Relaxed structures from a DFT study of Ru(CH3C(CH2)C(CH2)CH2)(CO)3 adsorbed on Al-terminated RuAl(100)

They can include metastable forms and reference structures, such as a clean host or a free molecule. Learned potentials proposed many of the starting structures, and made any amorphous part.

A slab (Al72C9H9O3Ru55), relaxed in rev-vdW-DF2 with the first 72 atoms held:
148
Lattice="12.6974 0 0 0 12.6974 0 0 0 27.5" pbc="T T F"
Al 0 0 6
Al 4.233 0 6
Al 8.465 0 6
Al 2.116 2.116 6
Al 6.349 2.116 6
Al 10.581 2.116 6
Al 0 4.233 6
Al 4.233 4.233 6
Al 8.465 4.233 6
Al 2.116 6.349 6
Al 6.349 6.349 6
Al 10.581 6.349 6
Al 0 8.465 6
Al 4.233 8.465 6
Al 8.465 8.465 6
Al 2.116 10.581 6
Al 6.349 10.581 6
Al 10.581 10.581 6
Ru 2.116 0 7.496
Ru 6.349 0 7.496
Ru 10.581 0 7.496
Ru 0 2.116 7.496
Ru 4.233 2.116 7.496
Ru 8.465 2.116 7.496
Ru 2.116 4.233 7.496
Ru 6.349 4.233 7.496
Ru 10.581 4.233 7.496
Ru 0 6.349 7.496
Ru 4.233 6.349 7.496
Ru 8.465 6.349 7.496
Ru 2.116 8.465 7.496
Ru 6.349 8.465 7.496
Ru 10.581 8.465 7.496
Ru 0 10.581 7.496
Ru 4.233 10.581 7.496
Ru 8.465 10.581 7.496
Al 0 0 8.993
Al 4.233 0 8.993
Al 8.465 0 8.993
Al 2.116 2.116 8.993
Al 6.349 2.116 8.993
Al 10.581 2.116 8.993
Al 0 4.233 8.993
Al 4.233 4.233 8.993
Al 8.465 4.233 8.993
Al 2.116 6.349 8.993
Al 6.349 6.349 8.993
Al 10.581 6.349 8.993
Al 0 8.465 8.993
Al 4.233 8.465 8.993
Al 8.465 8.465 8.993
Al 2.116 10.581 8.993
Al 6.349 10.581 8.993
Al 10.581 10.581 8.993
Ru 2.116 0 10.489
Ru 6.349 0 10.489
Ru 10.581 0 10.489
Ru 0 2.116 10.489
Ru 4.233 2.116 10.489
Ru 8.465 2.116 10.489
Ru 2.116 4.233 10.489
Ru 6.349 4.233 10.489
Ru 10.581 4.233 10.489
Ru 0 6.349 10.489
Ru 4.233 6.349 10.489
Ru 8.465 6.349 10.489
Ru 2.116 8.465 10.489
Ru 6.349 8.465 10.489
Ru 10.581 8.465 10.489
Ru 0 10.581 10.489
Ru 4.233 10.581 10.489
Ru 8.465 10.581 10.489
Al 6.351 2.121 11.95
Al 4.232 12.692 11.947
Al 8.471 -0.001 11.951
Al 2.114 2.111 11.952
Al 10.582 2.104 11.951
Al 0.003 4.225 11.953
Al 8.453 4.234 11.952
Al 4.24 4.25 11.961
Al 2.125 6.369 11.977
Al 6.34 6.352 11.973
Al 10.571 6.354 11.956
Al 4.231 8.45 11.979
Al 0.014 8.476 11.979
Al 8.454 8.461 11.962
Al 2.106 10.582 11.976
Al 6.348 10.575 11.953
Al 10.6 10.584 11.965
Al 12.694 12.683 11.968
Ru 6.358 0.005 13.513
Ru 4.236 2.127 13.522
Ru 8.465 2.113 13.532
Ru 12.694 2.128 13.54
Ru 2.12 4.236 13.482
Ru 6.347 4.236 13.53
Ru 10.575 4.226 13.468
Ru 8.48 6.345 13.55
Ru 12.687 6.342 13.456
Ru 2.138 8.502 13.542
Ru 6.32 8.463 13.542
Ru 10.588 8.463 13.495
Ru 4.217 10.547 13.508
Ru 8.471 10.581 13.525
Ru 2.115 12.687 13.512
Ru 10.583 12.694 13.531
Ru 4.202 6.379 13.592
Ru 0.033 10.55 13.608
Al 6.333 10.583 14.743
Al 4.235 12.687 14.707
Al 0.008 0.001 14.777
Al 2.115 2.12 14.758
Al 6.347 2.122 14.774
Al 10.584 2.133 14.772
Al 8.483 4.232 14.772
Al 0.002 4.252 14.825
Al 4.212 4.252 14.778
Al 10.611 6.337 14.847
Al 6.343 6.353 14.783
Al 8.466 8.464 14.766
Al 10.594 10.558 14.78
Al 8.472 12.693 14.778
Al 2.049 6.369 14.858
Al 0.024 8.391 14.89
Al 4.196 8.474 15.048
Al 2.159 10.613 14.99
Ru 12.641 6.216 16.53
H 3.81 11.416 16.814
C 2.877 10.912 17.093
C 4.169 8.79 17.181
H 5.133 9.322 17.202
C 11.788 4.699 17.279
C 11.575 7.585 17.328
C 1.645 5.912 17.359
C 3.062 9.608 17.616
H 2.169 11.577 17.592
H 4.252 7.813 17.671
H 0.281 10.05 17.724
O 11.235 3.829 17.831
O 10.812 8.279 17.883
O 2.572 5.546 17.975
C 2.058 9.13 18.58
C 0.753 9.876 18.703
H 0.908 10.862 19.17
H 0.047 9.32 19.329
H 3.336 7.669 19.481
C 2.371 8.171 19.474
H 1.657 7.878 20.245

A slab (Al72C9H9O3Ru55), relaxed in rev-vdW-DF2 with the first 72 atoms held:
148
Lattice="12.6974 0 0 0 12.6974 0 0 0 27.5" pbc="T T F"
Al 0 0 6
Al 4.233 0 6
Al 8.465 0 6
Al 2.116 2.116 6
Al 6.349 2.116 6
Al 10.581 2.116 6
Al 0 4.233 6
Al 4.233 4.233 6
Al 8.465 4.233 6
Al 2.116 6.349 6
Al 6.349 6.349 6
Al 10.581 6.349 6
Al 0 8.465 6
Al 4.233 8.465 6
Al 8.465 8.465 6
Al 2.116 10.581 6
Al 6.349 10.581 6
Al 10.581 10.581 6
Ru 2.116 0 7.496
Ru 6.349 0 7.496
Ru 10.581 0 7.496
Ru 0 2.116 7.496
Ru 4.233 2.116 7.496
Ru 8.465 2.116 7.496
Ru 2.116 4.233 7.496
Ru 6.349 4.233 7.496
Ru 10.581 4.233 7.496
Ru 0 6.349 7.496
Ru 4.233 6.349 7.496
Ru 8.465 6.349 7.496
Ru 2.116 8.465 7.496
Ru 6.349 8.465 7.496
Ru 10.581 8.465 7.496
Ru 0 10.581 7.496
Ru 4.233 10.581 7.496
Ru 8.465 10.581 7.496
Al 0 0 8.993
Al 4.233 0 8.993
Al 8.465 0 8.993
Al 2.116 2.116 8.993
Al 6.349 2.116 8.993
Al 10.581 2.116 8.993
Al 0 4.233 8.993
Al 4.233 4.233 8.993
Al 8.465 4.233 8.993
Al 2.116 6.349 8.993
Al 6.349 6.349 8.993
Al 10.581 6.349 8.993
Al 0 8.465 8.993
Al 4.233 8.465 8.993
Al 8.465 8.465 8.993
Al 2.116 10.581 8.993
Al 6.349 10.581 8.993
Al 10.581 10.581 8.993
Ru 2.116 0 10.489
Ru 6.349 0 10.489
Ru 10.581 0 10.489
Ru 0 2.116 10.489
Ru 4.233 2.116 10.489
Ru 8.465 2.116 10.489
Ru 2.116 4.233 10.489
Ru 6.349 4.233 10.489
Ru 10.581 4.233 10.489
Ru 0 6.349 10.489
Ru 4.233 6.349 10.489
Ru 8.465 6.349 10.489
Ru 2.116 8.465 10.489
Ru 6.349 8.465 10.489
Ru 10.581 8.465 10.489
Ru 0 10.581 10.489
Ru 4.233 10.581 10.489
Ru 8.465 10.581 10.489
Al 0.008 0.002 11.949
Al 12.692 4.23 11.948
Al 10.561 6.343 11.95
Al 2.091 6.358 11.937
Al 10.58 10.584 11.946
Al 8.453 0.03 11.962
Al 2.119 2.11 11.954
Al 6.353 2.091 11.972
Al 10.57 2.122 11.954
Al 4.234 4.214 11.951
Al 8.468 4.258 11.982
Al 6.356 6.347 11.961
Al 0.021 8.467 11.951
Al 4.241 8.485 11.971
Al 8.467 8.451 11.969
Al 2.12 10.57 11.976
Al 6.332 10.575 11.976
Al 4.251 12.691 11.981
Ru 4.161 6.355 13.437
Ru 10.58 0.013 13.521
Ru 4.234 2.084 13.517
Ru 12.694 2.121 13.508
Ru 2.108 4.23 13.537
Ru 6.359 4.228 13.513
Ru 10.569 4.242 13.543
Ru 0.016 6.351 13.487
Ru 6.369 8.456 13.493
Ru 10.588 8.458 13.511
Ru 0.009 10.582 13.492
Ru 4.219 10.59 13.532
Ru 8.452 10.622 13.479
Ru 2.151 12.662 13.517
Ru 8.462 2.145 13.565
Ru 2.155 8.496 13.588
Ru 6.332 12.632 13.598
Ru 8.411 6.369 13.681
Al 2.122 2.084 14.747
Al 4.242 4.213 14.742
Al 10.595 10.589 14.741
Al 0.025 12.692 14.733
Al 8.458 0.006 14.784
Al 6.332 2.102 14.773
Al 10.59 2.124 14.783
Al 12.685 4.238 14.769
Al 6.099 6.323 14.792
Al 2.111 6.364 14.783
Al 10.65 6.355 14.753
Al 0.012 8.473 14.754
Al 8.547 8.612 14.841
Al 4.312 8.497 14.893
Al 8.485 4.209 14.954
Al 6.342 10.438 14.961
Al 2.077 10.601 15.018
Al 4.233 12.672 15.021
C 8.034 6.399 15.702
O 8.4 5.372 16.456
Ru 6.823 8.016 16.522
H 6.096 11 17.006
C 4.033 12.394 17.039
C 2.045 10.889 17.066
C 5.784 9.977 17.336
C 3.489 11.039 17.259
H 1.461 11.78 17.338
H 3.316 0.458 17.386
H 3.429 7.862 17.516
C 4.303 9.915 17.46
H 1.594 9.99 17.505
H 4.997 12.566 17.54
C 5.883 6.742 17.584
C 8.318 8.417 17.612
O 5.507 5.838 18.216
C 3.711 8.713 18.167
O 9.235 8.566 18.314
H 6.296 9.886 18.308
H 2.813 8.994 18.732
H 4.445 8.317 18.884

A slab (Al72C9H9O3Ru55), relaxed in rev-vdW-DF2 with the first 72 atoms held:
148
Lattice="12.6974 0 0 0 12.6974 0 0 0 27.5" pbc="T T F"
Al 0 0 6
Al 4.233 0 6
Al 8.465 0 6
Al 2.116 2.116 6
Al 6.349 2.116 6
Al 10.581 2.116 6
Al 0 4.233 6
Al 4.233 4.233 6
Al 8.465 4.233 6
Al 2.116 6.349 6
Al 6.349 6.349 6
Al 10.581 6.349 6
Al 0 8.465 6
Al 4.233 8.465 6
Al 8.465 8.465 6
Al 2.116 10.581 6
Al 6.349 10.581 6
Al 10.581 10.581 6
Ru 2.116 0 7.496
Ru 6.349 0 7.496
Ru 10.581 0 7.496
Ru 0 2.116 7.496
Ru 4.233 2.116 7.496
Ru 8.465 2.116 7.496
Ru 2.116 4.233 7.496
Ru 6.349 4.233 7.496
Ru 10.581 4.233 7.496
Ru 0 6.349 7.496
Ru 4.233 6.349 7.496
Ru 8.465 6.349 7.496
Ru 2.116 8.465 7.496
Ru 6.349 8.465 7.496
Ru 10.581 8.465 7.496
Ru 0 10.581 7.496
Ru 4.233 10.581 7.496
Ru 8.465 10.581 7.496
Al 0 0 8.993
Al 4.233 0 8.993
Al 8.465 0 8.993
Al 2.116 2.116 8.993
Al 6.349 2.116 8.993
Al 10.581 2.116 8.993
Al 0 4.233 8.993
Al 4.233 4.233 8.993
Al 8.465 4.233 8.993
Al 2.116 6.349 8.993
Al 6.349 6.349 8.993
Al 10.581 6.349 8.993
Al 0 8.465 8.993
Al 4.233 8.465 8.993
Al 8.465 8.465 8.993
Al 2.116 10.581 8.993
Al 6.349 10.581 8.993
Al 10.581 10.581 8.993
Ru 2.116 0 10.489
Ru 6.349 0 10.489
Ru 10.581 0 10.489
Ru 0 2.116 10.489
Ru 4.233 2.116 10.489
Ru 8.465 2.116 10.489
Ru 2.116 4.233 10.489
Ru 6.349 4.233 10.489
Ru 10.581 4.233 10.489
Ru 0 6.349 10.489
Ru 4.233 6.349 10.489
Ru 8.465 6.349 10.489
Ru 2.116 8.465 10.489
Ru 6.349 8.465 10.489
Ru 10.581 8.465 10.489
Ru 0 10.581 10.489
Ru 4.233 10.581 10.489
Ru 8.465 10.581 10.489
Al 0.009 0.006 11.945
Al 0.001 4.229 11.945
Al 2.107 6.348 11.941
Al 10.557 6.342 11.948
Al 0.023 8.463 11.942
Al 10.58 10.584 11.935
Al 4.248 0.01 11.974
Al 8.451 0.03 11.957
Al 2.125 2.112 11.959
Al 6.345 2.1 11.975
Al 10.571 2.118 11.951
Al 4.235 4.225 11.97
Al 8.464 4.258 11.984
Al 6.349 6.349 11.981
Al 8.452 8.441 11.978
Al 4.253 8.476 11.978
Al 2.113 10.574 11.965
Al 6.343 10.566 11.973
Ru 10.579 0.008 13.521
Ru -0.001 2.12 13.505
Ru 2.11 4.228 13.541
Ru 6.358 4.233 13.526
Ru 10.577 4.234 13.526
Ru 0.018 6.345 13.482
Ru 4.17 6.391 13.493
Ru 10.595 8.456 13.497
Ru 4.219 10.598 13.482
Ru 8.47 10.618 13.461
Ru 12.692 10.582 13.472
Ru 2.149 12.668 13.523
Ru 4.231 2.072 13.554
Ru 8.461 2.136 13.556
Ru 6.35 8.441 13.553
Ru 2.163 8.485 13.557
Ru 6.327 12.649 13.586
Ru 8.415 6.346 13.688
Al 4.241 4.224 14.746
Al 10.649 6.352 14.743
Al 0.019 8.471 14.73
Al 10.598 10.582 14.743
Al 0.02 12.691 14.727
Al 2.114 2.084 14.764
Al 6.338 2.109 14.786
Al 10.592 2.121 14.775
Al 12.684 4.234 14.77
Al 2.104 6.365 14.788
Al 8.563 8.602 14.82
Al 8.456 12.696 14.777
Al 8.498 4.182 14.942
Al 6.113 6.319 14.879
Al 6.378 10.482 14.868
Al 2.047 10.585 14.926
Al 4.271 8.612 15.039
Al 4.226 12.615 15.031
C 8.126 6.355 15.75
O 8.501 5.291 16.453
Ru 7.004 7.957 16.604
H 6.013 10.691 16.854
C 2.002 10.702 17.028
C 4.212 9.527 17.097
C 3.429 10.754 17.149
C 4.028 12.086 17.064
C 5.715 9.677 17.251
H 1.468 11.618 17.303
H 1.484 9.805 17.374
H 3.354 0.157 17.469
C 8.473 8.739 17.491
H 5.02 12.178 17.522
H 4.103 7.405 17.639
H 2.54 8.227 17.718
C 6.364 6.757 17.926
C 3.616 8.356 17.892
O 9.399 9.125 18.09
H 6.004 9.81 18.312
O 6.141 5.966 18.749
H 3.762 8.512 18.978

A slab (Al72C9H9O3Ru55), relaxed in rev-vdW-DF2 with the first 72 atoms held:
148
Lattice="12.6974 0 0 0 12.6974 0 0 0 27.5" pbc="T T F"
Al 0 0 6
Al 4.233 0 6
Al 8.465 0 6
Al 2.116 2.116 6
Al 6.349 2.116 6
Al 10.581 2.116 6
Al 0 4.233 6
Al 4.233 4.233 6
Al 8.465 4.233 6
Al 2.116 6.349 6
Al 6.349 6.349 6
Al 10.581 6.349 6
Al 0 8.465 6
Al 4.233 8.465 6
Al 8.465 8.465 6
Al 2.116 10.581 6
Al 6.349 10.581 6
Al 10.581 10.581 6
Ru 2.116 0 7.496
Ru 6.349 0 7.496
Ru 10.581 0 7.496
Ru 0 2.116 7.496
Ru 4.233 2.116 7.496
Ru 8.465 2.116 7.496
Ru 2.116 4.233 7.496
Ru 6.349 4.233 7.496
Ru 10.581 4.233 7.496
Ru 0 6.349 7.496
Ru 4.233 6.349 7.496
Ru 8.465 6.349 7.496
Ru 2.116 8.465 7.496
Ru 6.349 8.465 7.496
Ru 10.581 8.465 7.496
Ru 0 10.581 7.496
Ru 4.233 10.581 7.496
Ru 8.465 10.581 7.496
Al 0 0 8.993
Al 4.233 0 8.993
Al 8.465 0 8.993
Al 2.116 2.116 8.993
Al 6.349 2.116 8.993
Al 10.581 2.116 8.993
Al 0 4.233 8.993
Al 4.233 4.233 8.993
Al 8.465 4.233 8.993
Al 2.116 6.349 8.993
Al 6.349 6.349 8.993
Al 10.581 6.349 8.993
Al 0 8.465 8.993
Al 4.233 8.465 8.993
Al 8.465 8.465 8.993
Al 2.116 10.581 8.993
Al 6.349 10.581 8.993
Al 10.581 10.581 8.993
Ru 2.116 0 10.489
Ru 6.349 0 10.489
Ru 10.581 0 10.489
Ru 0 2.116 10.489
Ru 4.233 2.116 10.489
Ru 8.465 2.116 10.489
Ru 2.116 4.233 10.489
Ru 6.349 4.233 10.489
Ru 10.581 4.233 10.489
Ru 0 6.349 10.489
Ru 4.233 6.349 10.489
Ru 8.465 6.349 10.489
Ru 2.116 8.465 10.489
Ru 6.349 8.465 10.489
Ru 10.581 8.465 10.489
Ru 0 10.581 10.489
Ru 4.233 10.581 10.489
Ru 8.465 10.581 10.489
Al 4.232 0 11.949
Al 2.115 2.121 11.953
Al 6.349 2.125 11.955
Al 10.583 2.126 11.956
Al 0.001 4.216 11.958
Al 4.229 4.235 11.958
Al 8.465 4.246 11.965
Al 2.136 6.348 11.956
Al 6.363 6.344 11.98
Al 10.57 6.352 11.975
Al 4.229 8.462 11.958
Al 8.453 8.466 11.975
Al 12.686 8.467 11.977
Al 2.11 10.582 11.954
Al 6.356 10.575 11.959
Al 10.585 10.589 11.965
Al -0.001 12.685 11.958
Al 8.465 12.688 11.957
Ru 6.345 0.006 13.523
Ru 10.581 0.003 13.517
Ru 0.002 2.11 13.525
Ru 4.232 2.117 13.521
Ru 8.465 2.12 13.518
Ru 2.096 4.239 13.544
Ru 6.351 4.255 13.538
Ru 10.601 4.267 13.533
Ru 4.267 6.347 13.529
Ru 12.695 6.338 13.468
Ru 8.477 6.39 13.544
Ru 6.355 8.434 13.517
Ru 2.091 8.468 13.519
Ru 10.55 8.471 13.504
Ru 12.684 10.542 13.55
Ru 4.226 10.583 13.522
Ru 8.487 10.551 13.546
Ru 2.117 12.693 13.518
Al 6.357 10.561 14.738
Al 4.231 0.001 14.773
Al 2.113 2.113 14.77
Al 6.353 2.137 14.77
Al 10.581 2.131 14.757
Al 4.226 4.24 14.771
Al 8.488 4.268 14.755
Al 2.131 6.365 14.75
Al 4.231 8.46 14.753
Al 2.097 10.573 14.777
Al 8.467 12.681 14.761
Al 12.693 12.681 14.762
Al 12.692 4.196 14.865
Al 10.591 6.389 14.934
Al 12.662 8.395 14.938
Al 10.582 10.615 14.861
Al 6.392 6.341 15.025
Al 8.416 8.471 15.037
O 12.524 4.491 16.791
O 10.793 10.357 16.827
C 12.099 5.631 16.965
C 11.127 9.201 17.016
C 6.545 6.476 17.094
C 7.965 8.52 17.1
H 7.016 9.079 17.144
H 8.327 4.437 17.246
Ru 11.713 7.44 17.278
H 5.688 7.122 17.352
H 6.385 5.486 17.542
C 7.812 7.12 17.473
H 8.745 9.071 17.631
C 8.827 4.894 18.123
C 8.875 6.399 18.053
H 9.841 4.473 18.188
C 0.464 7.837 18.42
C 9.984 7.043 18.713
H 8.263 4.543 19.006
O 1.422 8.061 19.036
H 9.778 8.036 19.118
H 10.494 6.406 19.444

A slab (Al72C9H9O3Ru55), relaxed in rev-vdW-DF2 with the first 72 atoms held:
148
Lattice="12.6974 0 0 0 12.6974 0 0 0 27.5" pbc="T T F"
Al 0 0 6
Al 4.233 0 6
Al 8.465 0 6
Al 2.116 2.116 6
Al 6.349 2.116 6
Al 10.581 2.116 6
Al 0 4.233 6
Al 4.233 4.233 6
Al 8.465 4.233 6
Al 2.116 6.349 6
Al 6.349 6.349 6
Al 10.581 6.349 6
Al 0 8.465 6
Al 4.233 8.465 6
Al 8.465 8.465 6
Al 2.116 10.581 6
Al 6.349 10.581 6
Al 10.581 10.581 6
Ru 2.116 0 7.496
Ru 6.349 0 7.496
Ru 10.581 0 7.496
Ru 0 2.116 7.496
Ru 4.233 2.116 7.496
Ru 8.465 2.116 7.496
Ru 2.116 4.233 7.496
Ru 6.349 4.233 7.496
Ru 10.581 4.233 7.496
Ru 0 6.349 7.496
Ru 4.233 6.349 7.496
Ru 8.465 6.349 7.496
Ru 2.116 8.465 7.496
Ru 6.349 8.465 7.496
Ru 10.581 8.465 7.496
Ru 0 10.581 7.496
Ru 4.233 10.581 7.496
Ru 8.465 10.581 7.496
Al 0 0 8.993
Al 4.233 0 8.993
Al 8.465 0 8.993
Al 2.116 2.116 8.993
Al 6.349 2.116 8.993
Al 10.581 2.116 8.993
Al 0 4.233 8.993
Al 4.233 4.233 8.993
Al 8.465 4.233 8.993
Al 2.116 6.349 8.993
Al 6.349 6.349 8.993
Al 10.581 6.349 8.993
Al 0 8.465 8.993
Al 4.233 8.465 8.993
Al 8.465 8.465 8.993
Al 2.116 10.581 8.993
Al 6.349 10.581 8.993
Al 10.581 10.581 8.993
Ru 2.116 0 10.489
Ru 6.349 0 10.489
Ru 10.581 0 10.489
Ru 0 2.116 10.489
Ru 4.233 2.116 10.489
Ru 8.465 2.116 10.489
Ru 2.116 4.233 10.489
Ru 6.349 4.233 10.489
Ru 10.581 4.233 10.489
Ru 0 6.349 10.489
Ru 4.233 6.349 10.489
Ru 8.465 6.349 10.489
Ru 2.116 8.465 10.489
Ru 6.349 8.465 10.489
Ru 10.581 8.465 10.489
Ru 0 10.581 10.489
Ru 4.233 10.581 10.489
Ru 8.465 10.581 10.489
Al -0.001 0 11.949
Al 8.47 -0.001 11.944
Al 4.21 0.002 11.964
Al 2.129 2.124 11.961
Al 6.347 2.135 11.972
Al 10.581 2.125 11.954
Al 4.245 4.22 11.982
Al 8.454 4.235 11.97
Al 12.696 4.235 11.964
Al 2.111 6.343 11.953
Al 6.35 6.34 11.983
Al 10.588 6.344 11.955
Al 4.241 8.471 11.96
Al 8.458 8.463 11.957
Al 12.696 8.464 11.951
Al 2.124 10.58 11.954
Al 6.351 10.57 11.97
Al 10.578 10.579 11.953
Ru 6.317 12.696 13.449
Ru 2.109 0 13.503
Ru 10.593 0 13.512
Ru 0 2.121 13.521
Ru 8.448 2.123 13.507
Ru 2.136 4.237 13.546
Ru 0.001 6.35 13.54
Ru 4.231 6.345 13.498
Ru 8.47 6.341 13.5
Ru 2.114 8.461 13.51
Ru 10.582 8.463 13.518
Ru 4.266 10.606 13.535
Ru 8.447 10.582 13.523
Ru 12.694 10.579 13.531
Ru 4.271 2.088 13.552
Ru 6.35 4.194 13.59
Ru 10.561 4.238 13.556
Ru 6.35 8.494 13.556
Al 8.444 0.013 14.699
Al 2.139 10.584 14.741
Al 0.012 0.005 14.773
Al 2.139 2.111 14.754
Al 10.56 2.111 14.757
Al 0.003 4.231 14.775
Al 2.136 6.352 14.78
Al 6.351 6.364 14.81
Al 10.564 6.354 14.785
Al 0.001 8.465 14.775
Al 4.235 8.472 14.758
Al 8.462 8.456 14.768
Al 10.558 10.586 14.761
Al 4.257 4.215 14.866
Al 8.435 4.223 14.875
Al 4.181 12.696 14.941
Al 6.378 2.009 14.993
Al 6.362 10.654 15.003
Ru 6.315 4.495 16.735
H 8.541 0.018 16.959
C 6.332 11.217 17.042
C 4.326 12.63 17.025
C 6.581 1.05 17.117
C 5.762 12.561 17.143
H 8.636 1.767 17.25
C 6.474 6.341 17.189
H 3.826 0.832 17.398
H 7.348 11.097 17.433
H 3.808 11.721 17.35
C 8.045 0.87 17.475
C 4.572 4.554 17.512
H 5.673 10.461 17.494
C 8.014 4.273 17.589
C 6.01 2.333 17.654
H 4.928 2.259 17.768
O 6.567 7.318 17.825
O 3.574 4.597 18.114
O 8.968 4.18 18.253
H 8.166 0.648 18.553
H 6.438 2.569 18.638
